Relaxed surfaces of Ca2PdC6 (P-6m2)

Miller indices refer to the conventional cell with roughly a = 4.3 Å, c = 8.2 Å. A slab's termination, or an adsorbate's site, needn't be the most stable one. Unless it was free, the lattice is the bulk crystal's, which may come from another functional.

A (0001) slab (12 C, 4 Ca and 2 Pd atoms), relaxed in r2SCAN with the first 8 atoms held:
18
Lattice="4.2893 0 0 -2.1446 3.7146 0 0 0 28.9379" pbc="T T F"
C 1.429 0 13.289
C 2.86 0 13.289
C -0.715 1.237 13.289
C 0.715 1.237 13.289
C -1.43 2.477 13.289
C 1.43 2.477 13.289
Ca 0 0 15.649
Pd 0 2.476 17.359
Ca 0 0 7.556
Pd 0 2.476 9.119
Ca 0 0 10.93
Ca 0 0 19.043
C 1.429 0 21.477
C 2.861 0 21.477
C -0.715 1.237 21.477
C 0.715 1.237 21.477
C -1.431 2.477 21.477
C 1.431 2.477 21.477

A (11-23) slab (42 C, 14 Ca and 7 Pd atoms), relaxed in r2SCAN with the first 25 atoms held:
63
Lattice="7.4292 0 0 3.7146 10.3745 0 0 0 27.2355" pbc="T T F"
C 3.715 5.941 11.656
C 6.192 5.942 11.654
C 8.667 5.941 11.655
Pd 2.476 0.532 11.935
C 2.477 5.497 12.216
C 4.952 5.498 12.216
C 7.429 5.498 12.215
Ca 7.429 8.235 12.557
Ca 7.429 1.874 12.996
C 2.477 4.612 13.337
C 4.952 4.611 13.337
C 7.429 4.611 13.338
Pd 9.906 9.577 13.618
C 3.715 4.168 13.897
C 6.192 4.167 13.899
C 8.667 4.168 13.898
Ca 3.715 6.905 14.24
Ca 3.715 0.544 14.678
C 1.237 3.281 15.02
C 3.715 3.281 15.02
C 6.192 3.282 15.019
Pd 6.191 8.247 15.3
C 2.477 2.837 15.581
C 4.952 2.838 15.581
C 7.429 2.838 15.58
Ca 0.874 0.411 7.706
C 3.695 8.829 8.49
C 8.666 8.923 8.571
C 6.174 8.999 8.623
C 9.889 8.295 8.94
C 4.944 8.33 8.969
C 7.422 8.385 9.01
Ca 3.97 0.618 9.08
Ca 7.455 4.426 9.741
Pd 1.409 1.98 10.014
C 4.946 7.275 9.971
C 7.42 7.283 9.97
C 9.901 7.255 9.954
Pd 6.189 1.941 10.361
C 3.711 6.81 10.504
C 6.183 6.825 10.523
C 8.665 6.811 10.508
Ca 3.691 9.579 10.948
Ca 3.723 3.15 11.406
Ca 7.438 5.629 15.83
Ca 3.691 9.575 16.288
C 2.469 1.954 16.712
C 4.95 1.968 16.728
C 7.426 1.969 16.731
Pd 2.474 6.838 16.875
Pd 5.123 6.799 17.222
C 1.232 1.504 17.264
C 3.706 1.496 17.266
C 6.186 1.524 17.281
Ca 3.74 4.353 17.495
C 3.708 0.394 18.226
Ca 7.685 8.161 18.155
C 1.23 0.449 18.267
C 6.174 0.484 18.296
C 6.174 10.155 18.613
C 8.666 10.231 18.664
C 11.125 10.324 18.746
Ca 4.589 8.368 19.529

A (10-13) slab (60 C, 20 Ca and 10 Pd atoms), relaxed in r2SCAN with the first 32 atoms held:
90
Lattice="4.2893 0 0 0 27.5986 0 0 0 25.974" pbc="T T F"
C 0.716 7.8 11.162
C 3.574 7.8 11.162
C 1.429 21.599 11.162
C 2.86 21.599 11.162
Ca 0 3.409 11.447
Ca 2.145 17.208 11.447
C 1.43 6.8 11.892
C 2.859 6.8 11.892
C 0.714 20.6 11.892
C 3.575 20.6 11.892
C 0.715 5.799 12.623
C 3.575 5.799 12.623
C 1.43 19.599 12.623
C 2.859 19.599 12.623
Pd 2.145 12.2 12.987
Pd 0 25.999 12.987
Ca 2.145 9.191 13.067
Ca 0 22.99 13.067
C 1.429 4.8 13.352
C 2.86 4.8 13.352
C 0.716 18.599 13.352
C 3.574 18.599 13.352
Ca 2.145 0.409 13.638
Ca 0 14.208 13.638
C 0.714 3.801 14.082
C 3.575 3.801 14.082
C 1.43 17.6 14.082
C 2.859 17.6 14.082
C 1.43 2.799 14.814
C 2.859 2.799 14.814
C 0.715 16.599 14.814
C 3.575 16.599 14.814
Ca 0 1.629 7.888
C 0.692 26.968 8.294
C 3.597 26.968 8.294
C 1.422 25.753 8.525
C 2.867 25.753 8.525
Pd 0 4.435 8.762
C 0.702 12.124 8.753
C 3.587 12.124 8.753
Ca 2.145 14.135 8.95
Pd 2.145 18.083 8.856
C 0.718 24.629 9.04
C 3.571 24.629 9.04
C 1.414 10.924 9.096
C 2.875 10.924 9.096
Ca 2.145 6.161 9.322
Ca 0 19.807 9.39
Pd 2.145 3.007 9.573
C 0.719 9.83 9.691
C 3.57 9.83 9.691
C 1.433 23.57 9.663
C 2.857 23.57 9.663
Ca 2.145 0.118 10.123
C 1.43 8.793 10.403
C 2.859 8.793 10.403
C 0.715 22.559 10.37
C 3.574 22.559 10.37
Pd 0 15.187 10.896
Ca 0 12.056 11.169
Pd 0 9.487 14.883
Pd 2.145 23.241 14.954
Ca 2.145 20.149 15.249
Ca 0 6.49 15.268
C 0.714 1.836 15.611
C 3.575 1.836 15.611
C 1.429 15.624 15.594
C 2.86 15.624 15.594
Ca 2.145 11.4 15.669
Ca 0 25.18 15.664
Pd 0 21.99 15.99
Pd 2.145 8.419 16.12
C 1.431 0.852 16.375
C 2.859 0.852 16.375
C 0.717 14.622 16.356
C 3.573 14.622 16.356
C 1.427 13.559 17.025
C 2.862 13.559 17.025
C 0.717 27.437 17.116
C 3.572 27.437 17.116
Ca 2.145 3.45 17.213
Ca 0 17.194 17.25
C 0.692 12.38 17.396
C 3.597 12.38 17.396
Ca 0 10.08 17.814
C 1.415 26.37 17.751
C 2.874 26.37 17.751
Ca 2.145 23.197 17.967
C 0.697 25.195 18.153
C 3.592 25.195 18.153

A (10-12) slab (24 C, 8 Ca and 4 Pd atoms), relaxed in r2SCAN with the first 13 atoms held:
36
Lattice="4.2893 0 0 0 11.0195 0 0 0 26.2327" pbc="T T F"
C 0.715 6.845 11.169
C 3.575 6.845 11.169
C 1.429 6.011 12.083
C 2.86 6.011 12.083
C 0.714 5.176 12.997
C 3.575 5.176 12.997
Pd 0 10.686 12.997
Ca 2.145 1.764 13.236
Ca 0 7.753 13.673
C 1.43 4.341 13.912
C 2.859 4.341 13.912
C 0.716 3.507 14.826
C 3.574 3.507 14.826
Ca 0 1.782 8.155
C 0.689 10.584 8.224
C 3.601 10.584 8.224
C 1.427 9.399 8.51
C 2.863 9.399 8.51
C 0.718 8.438 9.296
C 3.572 8.438 9.296
Pd 2.145 2.551 10.153
C 1.433 7.617 10.209
C 2.856 7.617 10.209
Ca 2.145 10.728 10.54
Ca 0 4.317 10.58
Pd 2.145 8.515 15.331
Ca 0 10.51 15.749
C 1.429 2.71 15.797
C 2.86 2.71 15.797
Ca 2.145 5.704 16.329
C 0.718 1.834 16.692
C 3.571 1.834 16.692
Pd 0 7.645 16.747
C 1.455 0.759 17.303
C 2.835 0.759 17.303
Ca 2.145 9.591 18.13

A (10-13) slab (30 C, 10 Ca and 5 Pd atoms), relaxed in r2SCAN with the first 18 atoms held:
45
Lattice="4.2893 0 0 2.1446 13.7993 0 0 0 25.5297" pbc="T T F"
Pd 2.145 1.4 10.797
Ca 4.289 12.191 10.876
C 3.574 7.8 11.162
C 5.005 7.8 11.162
Ca 4.289 3.409 11.447
C 1.43 6.8 11.892
C 2.859 6.8 11.892
C 3.575 5.799 12.623
C 5.004 5.799 12.623
Pd 2.145 12.2 12.987
Ca 2.145 9.191 13.067
C 1.429 4.8 13.352
C 2.86 4.8 13.352
Ca 2.145 0.409 13.638
C 0.714 3.801 14.082
C 3.575 3.801 14.082
C 1.43 2.799 14.814
C 2.859 2.799 14.814
C 2.821 13.06 8.241
C 5.758 13.06 8.241
C 3.574 11.865 8.381
C 5.004 11.865 8.381
Ca 4.289 1.502 8.647
Pd 4.289 4.467 8.809
C 2.862 10.747 8.917
C 5.717 10.747 8.917
Ca 2.145 6.143 9.396
C 3.579 9.713 9.591
C 5 9.713 9.591
C 1.432 8.739 10.351
C 2.858 8.739 10.351
Pd 4.289 9.435 14.921
Ca 4.289 6.458 15.284
C 0.715 1.83 15.601
C 3.574 1.83 15.601
Ca 2.145 11.395 15.658
Pd 2.145 8.399 16.142
C 1.428 0.824 16.357
C 2.861 0.824 16.357
C 2.862 13.557 17.019
C 5.716 13.557 17.019
Ca 2.145 3.424 17.231
C 3.597 12.376 17.388
C 4.982 12.376 17.388
Ca 4.289 10.081 17.822

A (20-23) slab (42 C, 14 Ca and 7 Pd atoms), relaxed in r2SCAN with the first 26 atoms held:
63
Lattice="4.2893 0 0 2.1446 19.7264 0 0 0 26.5146" pbc="T T F"
C 1.429 6.716 11.086
C 2.86 6.716 11.086
Pd 4.289 11.472 11.342
Ca 2.145 13.583 11.286
C 2.859 16.229 11.598
C 5.719 16.229 11.598
C 0.714 6.016 12.108
C 3.575 6.016 12.108
Ca 4.289 8.662 12.419
C 3.574 15.53 12.619
C 5.005 15.53 12.619
Ca 2.145 2.67 12.819
Pd 4.289 0.56 12.874
C 1.43 5.316 13.131
C 2.859 5.316 13.131
C 2.859 14.83 13.64
C 5.72 14.83 13.64
Ca 2.145 17.476 13.952
C 0.716 4.617 14.151
C 3.574 4.617 14.151
Pd 2.145 9.374 14.407
Ca 4.289 11.484 14.351
C 3.575 14.13 14.663
C 5.004 14.13 14.663
C 1.43 3.918 15.173
C 2.859 3.918 15.173
Ca 4.289 2.003 7.797
C 2.834 19.544 8.187
C 5.744 19.544 8.187
C 3.57 18.402 8.623
C 5.008 18.402 8.623
Ca 2.145 10.775 9.355
C 1.463 8.577 9.538
C 2.827 8.577 9.538
C 2.862 17.55 9.525
C 5.716 17.55 9.525
Pd 2.145 3.085 9.641
Ca 4.289 4.922 9.754
C 3.574 7.525 10.127
C 5.004 7.525 10.127
Ca 2.145 0.32 10.402
C 3.578 16.858 10.54
C 5.001 16.858 10.54
Ca 2.145 6.599 15.452
Pd 4.289 18.402 15.527
Ca 4.289 0.709 15.625
Pd 4.289 8.502 15.729
C 2.857 13.505 15.731
C 5.722 13.505 15.731
C 0.717 3.171 16.183
C 3.572 3.171 16.183
C 3.573 12.876 16.804
C 5.005 12.876 16.804
C 1.454 2.198 16.947
C 2.835 2.198 16.947
Ca 4.289 15.786 16.904
Pd 2.145 17.774 17.051
Ca 2.145 9.457 17.691
C 1.431 12.151 17.82
C 2.858 12.151 17.82
Ca 2.145 0.175 18.121
C 3.621 11.21 18.568
C 4.958 11.21 18.568
